Relaxed structures from a DFT study of a free-standing (111) film of 5 cation layers cut from polar orthorhombic (Pca21) ZrO2; polar axis c, with 1 × (F⁻ added on the positive face and O replaced by F on the negative face) per 46 Å² cell

They can include metastable forms, forms that only their symmetry keeps from distorting, and reference structures, such as a clean host or a free molecule. Many lattices were held, and may come from another functional. Learned potentials proposed many of the starting structures, and made any amorphous part.

A film (2 F, 39 O and 20 Zr atoms), relaxed in r2SCAN+rVV10:
61
Lattice="7.1749 0 0 3.5716 6.3778 0 0 0 28.5" pbc="T T F"
F 5.992 4.576 6.975
O 0.792 0.235 7.555
O 8.758 5.769 7.555
O 3.638 2.553 7.716
Zr 3.519 4.924 8.235
O 6.914 2.542 8.442
Zr 5.216 1.322 8.454
Zr 1.811 1.691 8.453
Zr 7.197 4.649 8.551
O 3.349 0.291 9.118
O 9.076 3.745 9.229
O 5.061 4.618 9.485
O 9.932 6.375 9.726
O 4.641 2.042 10.4
O 1.567 1.43 10.483
O 7.235 4.629 10.781
Zr 3.464 0.442 11.257
Zr 5.35 3.708 11.346
Zr 8.83 3.378 11.422
Zr 7.159 0.231 11.548
O 3.337 4.485 11.644
O 6.958 2.293 12.069
O 5.448 5.788 12.219
O 5.14 0.168 12.363
O 2.841 2.004 12.603
O 8.202 4.065 13.39
O 5.151 3.447 13.461
O 7.227 0.266 13.804
Zr 7.022 2.457 14.207
Zr 8.927 5.724 14.327
Zr 5.226 5.374 14.387
O 3.347 0.123 14.538
Zr 3.557 2.255 14.495
O 3.344 4.307 15.047
O 5.42 1.44 15.176
O 1.547 2.157 15.296
O 6.437 4.037 15.568
O 8.744 5.496 16.447
O 4.643 6.038 16.369
O 3.612 2.287 16.764
Zr 3.42 4.483 17.168
Zr 1.754 1.344 17.279
Zr 5.208 1.048 17.408
Zr 7.131 4.299 17.444
O 6.926 2.137 17.476
O 6.913 6.315 18.029
O 8.98 3.469 18.123
O 5.134 4.104 18.25
O 10.059 6.056 18.556
O 1.569 1.18 19.366
O 4.596 1.7 19.362
O 7.199 4.342 19.723
Zr 3.412 0.082 20.219
Zr 8.721 3.008 20.227
Zr 5.296 3.459 20.206
O 3.279 4.035 20.505
Zr 10.553 6.364 20.467
O 6.874 2.117 20.966
O 5.251 5.502 20.984
O 8.697 6.099 21.182
F 2.734 1.662 21.525

A film (2 F, 39 O and 20 Zr atoms), relaxed in r2SCAN+rVV10:
61
Lattice="7.1749 0 0 3.5716 6.3778 0 0 0 28.5" pbc="T T F"
F 8.397 3.359 6.978
O 0.972 0.131 7.5
O 8.795 5.864 7.583
O 3.687 2.618 7.762
Zr 1.777 1.769 8.329
Zr 3.48 4.962 8.282
Zr 5.161 1.379 8.512
O 6.841 2.55 8.616
Zr 7.36 4.608 8.614
O 3.372 0.276 9.106
O 5.176 4.556 9.339
O 9.133 3.806 9.359
O 6.435 0.014 9.721
O 1.592 1.464 10.441
O 4.612 2.064 10.451
O 7.278 4.662 10.778
Zr 3.463 0.461 11.237
Zr 5.388 3.742 11.308
Zr 7.192 0.276 11.548
Zr 8.881 3.377 11.454
O 3.398 4.508 11.617
O 6.977 2.328 12.061
O 5.469 5.805 12.198
O 5.164 0.182 12.348
O 2.833 2.011 12.622
O 5.173 3.466 13.442
O 8.225 4.089 13.397
O 7.256 0.295 13.797
Zr 7.041 2.484 14.204
Zr 8.948 5.756 14.314
Zr 5.246 5.39 14.378
O 3.367 0.142 14.533
Zr 3.58 2.278 14.498
O 3.368 4.332 15.038
O 5.442 1.461 15.172
O 1.566 2.186 15.3
O 6.446 4.056 15.565
O 8.764 5.517 16.439
O 4.663 6.061 16.362
O 3.635 2.31 16.757
Zr 3.441 4.507 17.162
Zr 1.774 1.366 17.273
Zr 5.229 1.069 17.405
Zr 7.153 4.322 17.439
O 6.945 2.159 17.475
O 6.934 6.337 18.024
O 9.002 3.492 18.119
O 5.154 4.128 18.245
O 10.081 6.078 18.55
O 1.591 1.202 19.362
O 4.616 1.722 19.356
O 7.22 4.365 19.717
Zr 3.432 0.103 20.214
Zr 8.743 3.03 20.221
Zr 5.316 3.481 20.199
Zr 7.002 0.009 20.462
O 3.3 4.057 20.501
O 6.895 2.139 20.959
O 5.272 5.524 20.979
O 8.718 6.122 21.177
F 2.753 1.683 21.522
